Relaxed structures from a DFT study of interstitial Ag in HfO2 (P21/c)

They can include metastable forms and reference structures, such as a clean host or a free molecule. Learned potentials proposed many of the starting structures, and made any amorphous part.

A periodic cell (AgHf48O96, net moment 1 μB), relaxed in HSE06:
145
Lattice="-4.2489 10.3633 -5.2169 4.2489 10.3633 5.2169 11.0918 -5.1816 -5.2374" pbc="T T T"
Hf 7.539 5.359 -8.804
O 6.088 6.53 -7.904
O 6.56 3.854 -7.676
O 6.663 9.028 -7.73
O 8.487 0.899 -7.05
O 3.335 6.013 -7.026
O 8.445 6.041 -7.026
O 8.464 11.238 -7.026
Hf 5.024 4.96 -6.695
Hf 5.088 10.136 -6.747
Hf 7.306 2.38 -6.304
Hf 2.19 7.547 -6.32
Hf 7.299 7.567 -6.297
O -1.132 8.511 -6.15
O 3.948 8.599 -6.056
O 9.02 -1.712 -6.041
O 3.883 3.444 -6.009
O 9.026 8.64 -6.048
O 8.967 3.515 -5.911
O 5.747 1.259 -5.362
O 0.748 11.683 -5.395
O 10.821 -3.94 -5.324
O 10.837 1.278 -5.346
O 0.635 6.412 -5.327
O 5.74 6.427 -5.316
O 10.839 6.432 -5.344
O 5.733 11.61 -5.331
O 10.835 11.619 -5.342
O 1.253 9.052 -5.179
O 6.195 3.918 -5.084
O 6.225 9.101 -5.108
Ag -1.157 10.594 -4.642
O 8.056 1.71 -4.43
O 2.954 6.867 -4.428
O 8.049 6.902 -4.417
O 2.964 12.079 -4.414
O 8.027 12.083 -4.419
O -2.371 12.3 -4.262
Hf 9.76 -2.364 -4.152
Hf -0.451 7.974 -4.182
Hf 9.77 7.988 -4.15
Hf 4.643 2.795 -4.13
Hf 9.761 2.815 -4.115
Hf 4.643 7.978 -4.141
Hf 4.656 13.166 -4.124
Hf 9.733 13.151 -4.144
Hf -0.461 13.278 -4.102
Hf 6.896 0.205 -3.741
Hf 11.97 0.237 -3.709
Hf 1.759 5.391 -3.695
Hf 6.868 5.395 -3.689
Hf 11.985 5.399 -3.708
Hf 1.745 10.569 -3.73
Hf 6.861 10.57 -3.696
Hf 11.989 10.585 -3.721
Hf 6.87 15.759 -3.705
O 8.614 -0.858 -3.437
O 3.471 4.295 -3.399
O 8.573 4.301 -3.378
O 3.466 9.479 -3.421
O 8.593 9.501 -3.438
O 3.479 14.677 -3.422
O 8.584 14.682 -3.425
O -1.912 9.188 -3.157
O 5.338 1.316 -2.773
O 10.414 1.334 -2.721
O 0.203 6.521 -2.723
O 5.301 6.512 -2.717
O 10.419 6.518 -2.735
O 0.165 11.738 -2.724
O 5.298 11.687 -2.713
O 10.425 11.702 -2.744
O 5.287 16.868 -2.734
O 5.843 -1.373 -2.577
O 0.669 3.847 -2.485
O 5.779 3.843 -2.49
O 10.899 3.851 -2.505
O 0.629 9.046 -2.507
O 5.777 9.027 -2.502
O 10.903 9.029 -2.525
O 0.665 14.23 -2.494
O 5.783 14.198 -2.495
O 2.522 0.891 -1.807
O 7.627 0.857 -1.829
O 2.499 6.051 -1.801
O 7.607 6.052 -1.8
O 12.726 6.05 -1.819
O 2.476 11.224 -1.822
O 7.612 11.23 -1.814
O 2.479 16.367 -1.81
Hf 4.315 -0.24 -1.641
Hf -0.897 4.985 -1.525
Hf 4.219 4.97 -1.522
Hf 9.335 4.977 -1.525
Hf -0.929 10.109 -1.483
Hf 4.198 10.148 -1.534
Hf 9.334 10.149 -1.55
Hf 4.214 15.32 -1.527
Hf -0.901 15.353 -1.505
Hf 1.299 2.401 -1.073
Hf 6.494 2.384 -1.112
Hf 11.538 2.377 -1.091
Hf 1.318 7.561 -1.093
Hf 6.431 7.565 -1.092
Hf 11.557 7.564 -1.108
Hf 1.317 12.734 -1.09
Hf 6.419 12.721 -1.081
Hf 1.336 17.905 -1.099
O 3.037 3.456 -0.785
O 8.185 3.471 -0.792
O 13.261 3.453 -0.818
O 3.031 8.646 -0.807
O 8.164 8.633 -0.835
O 3.045 13.805 -0.808
O 9.988 6.446 -0.126
O 4.861 6.455 -0.114
O 4.855 11.609 -0.103
O 10.477 3.929 0.108
O 0.22 3.958 0.103
O 5.351 3.959 0.115
O 0.23 9.107 0.117
O 5.345 9.109 0.111
O 10.474 9.113 0.065
O 0.241 14.29 0.11
O 5.346 14.272 0.121
O 0.221 19.46 0.141
O 2.089 17.218 0.75
O 2.049 6.925 0.806
O 7.179 6.915 0.797
O 12.285 6.917 0.796
O 2.059 12.082 0.801
O 7.174 12.071 0.8
Hf 8.912 7.974 1.049
Hf 3.78 7.992 1.084
Hf 3.777 13.165 1.089
Hf 6.019 5.412 1.519
Hf 5.997 10.576 1.531
O 2.639 4.406 1.797
O 2.611 9.498 1.81
O 7.741 9.501 1.754
O 2.61 14.671 1.812
O 4.441 6.534 2.501
O 4.435 11.703 2.517
O 4.922 9.041 2.732
Hf 3.348 10.14 3.707
